Relaxed structures: P63/mmc Ta2GaC(0001) on Fm-3m SrO(100)

5 cells of Ta2GaC(0001) on 3 of SrO(100), with [1-100] along [001]; the film is strained by −0.2% and −4.0% in the plane and +1.9% along its normal. The learned potential PET-MAD placed the film on the substrate, for up to three pairs of terminations. DFT then relaxed up to 6 Å on each side of the interface, with the rest of the substrate held and the rest of the film rigid, and the same atoms of each slab alone.

The interface (10 C, 10 Ga, 21 O, 21 Sr and 20 Ta atoms), relaxed in r2SCAN+rVV10:
82
Lattice="3.6408 3.6408 0 -7.2816 3.6408 0 0 0 43.2" pbc="T T F"
Sr 0 0 6.589
Sr -3.641 3.641 6.589
Sr 0 3.641 6.589
O -1.821 1.816 6.66
O -5.462 5.457 6.66
O -1.821 5.457 6.66
O -0.001 0.001 9.14
Sr -1.82 1.822 9.139
Sr 1.821 1.822 9.139
O -3.642 3.642 9.14
O -0.001 3.642 9.14
Sr -1.82 5.463 9.139
Sr 0 0 11.72
O -1.82 1.82 11.72
O 1.82 1.82 11.72
Sr -3.641 3.641 11.72
Sr 0 3.641 11.72
O -1.82 5.461 11.72
O 0 0 14.295
Sr -1.82 1.82 14.295
Sr 1.82 1.82 14.295
O -3.641 3.641 14.295
O 0 3.641 14.295
Sr -1.82 5.461 14.295
Sr 0 0 16.869
O -1.82 1.82 16.869
O 1.82 1.82 16.869
Sr -3.641 3.641 16.869
Sr 0 3.641 16.869
O -1.82 5.461 16.869
Sr -1.811 1.815 19.434
Sr 1.821 1.82 19.385
O 3.64 3.64 19.428
Sr -1.826 5.47 19.434
O -3.586 3.594 19.459
O -0.046 3.695 19.46
O 1.814 1.816 21.682
Sr 0.092 3.549 22.087
Sr -3.732 3.731 22.088
Sr 3.632 3.635 22.178
O -1.98 1.991 22.563
O -1.651 5.298 22.562
Ta -1.562 5.161 24.646
Ta -2.132 2.076 24.654
Ta 0.743 2.881 25.145
Ta -4.4 4.38 25.144
Ta 3.623 3.624 25.202
C -3.883 2.625 26.139
C -1.013 3.398 26.131
C 1.914 4.155 26.304
C -3.124 5.552 26.3
C 1.209 1.209 26.385
Ta -2.639 3.848 27.45
Ta 0.209 4.639 27.459
Ta -0.523 1.732 27.552
Ta -5.552 3.116 27.552
Ta -4.849 6.069 27.611
Ga 0.022 0.023 29.722
Ga -2.162 2.207 29.722
Ga 0.75 2.935 29.722
Ga -4.347 4.391 29.722
Ga -1.434 5.12 29.722
Ta -0.49 1.698 31.901
Ta 2.422 2.426 31.901
Ta -5.588 3.154 31.901
Ta -2.675 3.882 31.901
Ta 0.238 4.61 31.901
C 1.204 1.204 33.188
C -3.894 2.66 33.188
C -0.981 3.388 33.188
C 1.932 4.116 33.188
C -3.165 5.573 33.188
Ta -2.202 2.168 34.459
Ta 0.711 2.896 34.459
Ta 3.623 3.624 34.459
Ta -4.386 4.352 34.459
Ta -1.474 5.08 34.459
Ga -0.5 1.682 36.632
Ga -5.597 3.138 36.632
Ga -2.685 3.866 36.632
Ga 0.228 4.594 36.632
Ga -4.869 6.051 36.632

The strained slab of P63/mmc Ta2GaC(0001) alone (10 C, 10 Ga and 20 Ta atoms), relaxed in r2SCAN+rVV10:
40
Lattice="3.6408 3.6408 0 -7.2816 3.6408 0 0 0 25.6" pbc="T T F"
Ta -2.211 2.161 7.029
Ta 0.702 2.889 7.029
Ta 3.615 3.617 7.029
Ta -4.395 4.346 7.029
Ta -1.482 5.074 7.029
C -3.893 2.659 8.246
C -0.98 3.387 8.246
C 1.933 4.116 8.246
C -6.077 4.844 8.246
C -3.164 5.572 8.246
Ta -0.481 1.701 9.522
Ta -5.578 3.157 9.522
Ta -2.666 3.885 9.522
Ta 0.247 4.614 9.522
Ta -4.85 6.07 9.522
Ga -2.162 2.206 11.718
Ga 0.751 2.934 11.718
Ga -7.259 3.662 11.718
Ga -4.346 4.39 11.718
Ga -1.434 5.118 11.718
Ta -0.49 1.696 13.897
Ta 2.422 2.424 13.897
Ta -5.587 3.153 13.897
Ta -2.675 3.881 13.897
Ta 0.238 4.609 13.897
C -3.893 2.659 15.184
C -0.98 3.387 15.184
C 1.932 4.115 15.184
C -6.077 4.843 15.184
C -3.165 5.571 15.184
Ta -2.202 2.167 16.455
Ta 0.711 2.895 16.455
Ta 3.624 3.623 16.455
Ta -4.386 4.351 16.455
Ta -1.473 5.079 16.455
Ga -0.5 1.681 18.628
Ga -5.597 3.137 18.628
Ga -2.684 3.865 18.628
Ga 0.228 4.593 18.628
Ga -4.869 6.05 18.628

The interface (10 C, 10 Ga, 21 O, 21 Sr and 20 Ta atoms), relaxed in r2SCAN+rVV10:
82
Lattice="3.6408 3.6408 0 -7.2816 3.6408 0 0 0 43.2" pbc="T T F"
Sr 0 0 6.552
O -1.821 1.816 6.622
Sr -3.641 3.641 6.552
Sr 0 3.641 6.552
O -5.462 5.457 6.622
O -1.821 5.457 6.622
O -0.001 0.001 9.103
Sr -1.82 1.822 9.102
Sr 1.821 1.822 9.102
O -3.642 3.642 9.103
O -0.001 3.642 9.103
Sr -1.82 5.463 9.102
Sr 0 0 11.683
O -1.82 1.82 11.683
O 1.82 1.82 11.683
Sr -3.641 3.641 11.683
Sr 0 3.641 11.683
O -1.82 5.461 11.683
O 0 0 14.258
Sr -1.82 1.82 14.258
Sr 1.82 1.82 14.258
O -3.641 3.641 14.258
O 0 3.641 14.258
Sr -1.82 5.461 14.258
Sr 0 0 16.832
O -1.82 1.82 16.832
O 1.82 1.82 16.832
Sr -3.641 3.641 16.832
Sr 0 3.641 16.832
O -1.82 5.461 16.832
O -0.035 0.026 19.402
Sr -1.81 1.803 19.361
O -3.59 3.573 19.405
Sr -5.459 5.448 19.392
Sr -1.807 5.432 19.394
O 0.016 3.622 19.456
O -5.452 5.444 21.77
O -1.791 5.397 21.763
Sr -3.711 3.661 22.009
Sr -3.567 7.174 22.013
Sr 0.026 3.592 22.159
O -1.69 1.769 22.638
Ga -1.95 1.638 24.536
Ga 1.831 2.379 24.999
Ga -0.851 4.94 24.997
Ga -6.431 3.339 25.099
Ga -3.529 3.986 25.123
Ta 1.133 4.221 27.096
Ta 0.384 1.331 27.215
Ta -1.781 3.47 27.188
Ta -4.728 2.771 27.308
Ta -3.969 5.67 27.31
C -3.016 2.246 28.463
C -0.102 3.007 28.453
C 2.789 3.732 28.47
C -5.231 4.46 28.517
C -2.288 5.146 28.512
Ta -1.345 1.758 29.73
Ta 1.557 2.505 29.749
Ta -0.601 4.66 29.748
Ta -3.515 3.936 29.775
Ta -2.804 6.861 29.775
Ga 0.333 1.259 31.938
Ga -4.764 2.715 31.938
Ga -1.852 3.443 31.938
Ga 1.061 4.171 31.938
Ga -4.036 5.628 31.938
Ta -1.344 1.772 34.1
Ta 1.569 2.5 34.1
Ta -6.441 3.229 34.1
Ta -3.529 3.957 34.1
Ta -0.616 4.685 34.1
C -3.033 2.264 35.391
C -0.121 2.992 35.391
C 2.792 3.72 35.391
C -5.218 4.449 35.391
C -2.305 5.177 35.391
Ta 0.364 1.294 36.682
Ta -4.733 2.75 36.682
Ta -1.82 3.478 36.682
Ta 1.093 4.206 36.682
Ta -4.005 5.663 36.682

The strained slab of P63/mmc Ta2GaC(0001) alone (10 C, 10 Ga and 20 Ta atoms), relaxed in r2SCAN+rVV10:
40
Lattice="3.6408 3.6408 0 -7.2816 3.6408 0 0 0 25.6" pbc="T T F"
Ga -1.291 1.724 6.941
Ga 1.622 2.452 6.941
Ga -3.475 3.908 6.941
Ga -0.563 4.636 6.941
Ga -2.747 6.821 6.941
Ta 0.414 1.256 9.176
Ta -4.683 2.713 9.176
Ta -1.77 3.441 9.176
Ta 1.142 4.169 9.176
Ta -3.955 5.625 9.176
C -3.005 2.206 10.435
C -0.093 2.934 10.435
C 2.82 3.662 10.435
C -5.19 4.39 10.435
C -2.277 5.119 10.435
Ta -1.32 1.701 11.707
Ta 1.592 2.429 11.707
Ta -3.505 3.886 11.707
Ta -0.592 4.614 11.707
Ta -2.777 6.798 11.707
Ga 0.356 1.204 13.884
Ga -4.742 2.661 13.884
Ga -1.829 3.389 13.884
Ga 1.084 4.117 13.884
Ga -4.013 5.573 13.884
Ta -1.321 1.718 16.046
Ta 1.592 2.446 16.046
Ta -3.506 3.902 16.046
Ta -0.593 4.63 16.046
Ta -2.777 6.815 16.046
C -3.01 2.21 17.337
C -0.098 2.938 17.337
C 2.815 3.666 17.337
C -5.195 4.394 17.337
C -2.282 5.122 17.337
Ta 0.387 1.239 18.628
Ta -4.71 2.696 18.628
Ta -1.797 3.424 18.628
Ta 1.116 4.152 18.628
Ta -3.982 5.608 18.628
